Relaxed crystal structures

AcFeNiGe2 (I-4m2), relaxed in r2SCAN:
{"group": "I-4m2", "cell": {"a": 4.268, "c": 10.421}, "sites": [["Ac", "2a", 0, 0, 0], ["Fe", "2c", 0, 0.5, 0.25], ["Ni", "2d", 0, 0.5, 0.75], ["Ge", "4e", 0, 0, 0.3582]]}

Co6NiGe (Fm-3m), relaxed in r2SCAN:
{"group": "Fm-3m", "cell": {"a": 7.083}, "sites": [["Ge", "4a", 0, 0, 0], ["Ni", "4b", 0.5, 0.5, 0.5], ["Co", "24d", 0, 0.25, 0.25]]}

AcCrGe3 (P63/mmc), relaxed in r2SCAN:
{"group": "P6_3/mmc", "cell": {"a": 6.321, "c": 6.11}, "sites": [["Ac", "2d", "1/3", "2/3", 0.75], ["Cr", "2a", 0, 0, 0], ["Ge", "6h", 0.1959, 0.3918, 0.25]]}

AcVGe3 (P63/mmc), relaxed in PBEsol:
{"group": "P6_3/mmc", "cell": {"a": 6.331, "c": 5.677}, "sites": [["Ac", "2d", "1/3", "2/3", 0.75], ["V", "2a", 0, 0, 0], ["Ge", "6h", 0.1923, 0.3846, 0.25]]}

AcFeGe2 (Cmcm), relaxed in r2SCAN:
{"group": "Cmcm", "cell": {"a": 4.366, "b": 18.772, "c": 4.266}, "sites": [["Ac", "4c", 0, 0.1059, 0.25], ["Fe", "4c", 0, 0.7503, 0.25], ["Ge", "4c", 0, 0.3091, 0.25], ["Ge", "4c", 0, 0.4627, 0.25]]}

Fe3NiGe4 (R3), relaxed in r2SCAN:
{"group": "R3", "cell": {"a": 6.624, "c": 8.165}, "sites": [["Ni", "3a", 0, 0, 0.137], ["Fe", "9b", 0.3473, 0.4246, 0.2878], ["Ge", "3a", 0, 0, 0.8431], ["Ge", "9b", 0.9542, 0.2286, 0.3862]]}

Ac3Fe2Ge6 (P-4m2), relaxed in r2SCAN:
{"group": "P-4m2", "cell": {"a": 4.372, "c": 13.182}, "sites": [["Fe", "1a", 0, 0, 0], ["Fe", "1b", 0.5, 0.5, 0], ["Ac", "1c", 0.5, 0.5, 0.5], ["Ac", "2g", 0, 0.5, 0.7974], ["Ge", "2g", 0, 0.5, 0.0836], ["Ge", "2g", 0, 0.5, 0.2996], ["Ge", "2e", 0, 0, 0.402]]}

Co8NiGe (Cmmm), relaxed in r2SCAN:
{"group": "Cmmm", "cell": {"a": 3.521, "b": 17.822, "c": 3.52}, "sites": [["Ge", "2a", 0, 0, 0], ["Ni", "2c", 0.5, 0, 0.5], ["Co", "4i", 0, 0.3954, 0], ["Co", "4j", 0, 0.1044, 0.5], ["Co", "4i", 0, 0.2007, 0], ["Co", "4j", 0, 0.2987, 0.5]]}

AcCo2Ni3 (Pmma), relaxed in r2SCAN:
{"group": "Pmma", "cell": {"a": 8.771, "b": 3.968, "c": 5.201}, "sites": [["Ac", "2e", 0.25, 0, 0.2027], ["Co", "4i", 0.0896, 0, 0.6966], ["Ni", "2b", 0, 0.5, 0], ["Ni", "2d", 0, 0.5, 0.5], ["Ni", "2f", 0.25, 0.5, 0.7324]]}

AcCoNi4 (Cmmm), relaxed in r2SCAN:
{"group": "Cmmm", "cell": {"a": 5.267, "b": 8.547, "c": 3.962}, "sites": [["Ac", "2a", 0, 0, 0], ["Co", "2c", 0.5, 0, 0.5], ["Ni", "4f", 0.25, 0.25, 0.5], ["Ni", "4i", 0, 0.3428, 0]]}

AcCoNi4 (Cmmm), relaxed in PBEsol:
{"group": "Cmmm", "cell": {"a": 5.114, "b": 8.558, "c": 3.921}, "sites": [["Ac", "2a", 0, 0, 0], ["Co", "2c", 0.5, 0, 0.5], ["Ni", "4f", 0.25, 0.25, 0.5], ["Ni", "4i", 0, 0.3403, 0]]}

AcCoNi2 (R-3m), relaxed in r2SCAN:
{"group": "R-3m", "cell": {"a": 4.106, "c": 15.352}, "sites": [["Ac", "3a", 0, 0, 0], ["Ni", "6c", 0, 0, 0.1918], ["Co", "3b", 0, 0, 0.5]]}

AcCoNi2 (R-3m), relaxed in PBEsol:
{"group": "R-3m", "cell": {"a": 4.056, "c": 14.931}, "sites": [["Ac", "3a", 0, 0, 0], ["Ni", "6c", 0, 0, 0.1912], ["Co", "3b", 0, 0, 0.5]]}

AcCoNi4 (P-6m2), relaxed in PBEsol:
{"group": "P-6m2", "cell": {"a": 5.001, "c": 3.935}, "sites": [["Ac", "1a", 0, 0, 0], ["Co", "1c", "1/3", "2/3", 0], ["Ni", "1e", "2/3", "1/3", 0], ["Ni", "3k", 0.499, 0.501, 0.5]]}

AcFeNi2 (R-3m), relaxed in PBEsol:
{"group": "R-3m", "cell": {"a": 4.075, "c": 15.116}, "sites": [["Ac", "3a", 0, 0, 0], ["Ni", "6c", 0, 0, 0.1921], ["Fe", "3b", 0, 0, 0.5]]}

Ac4Fe4NiGe7 (Cm), relaxed in r2SCAN:
{"group": "Cm", "cell": {"a": 8.674, "b": 8.447, "c": 9.578, "beta": 103.03}, "sites": [["Fe", "4b", 0, 0.2206, 0], ["Fe", "2a", 0.2214, 0, 0.0001], ["Fe", "2a", 0.7791, 0, 0.0008], ["Ge", "2a", 0.044, 0, 0.1764], ["Ge", "2a", 0.5268, 0, 0.1079], ["Ac", "4b", 0.3236, 0.2505, 0.2977], ["Ni", "2a", 0.1082, 0, 0.4325], ["Ge", "2a", 0.6042, 0, 0.4322], ["Ge", "4b", 0.1431, 0.2371, 0.5685], ["Ac", "2a", 0.4312, 0, 0.7122], ["Ac", "2a", 0.9222, 0, 0.7028], ["Ge", "4b", 0.2161, 0.25, 0.8642]]}
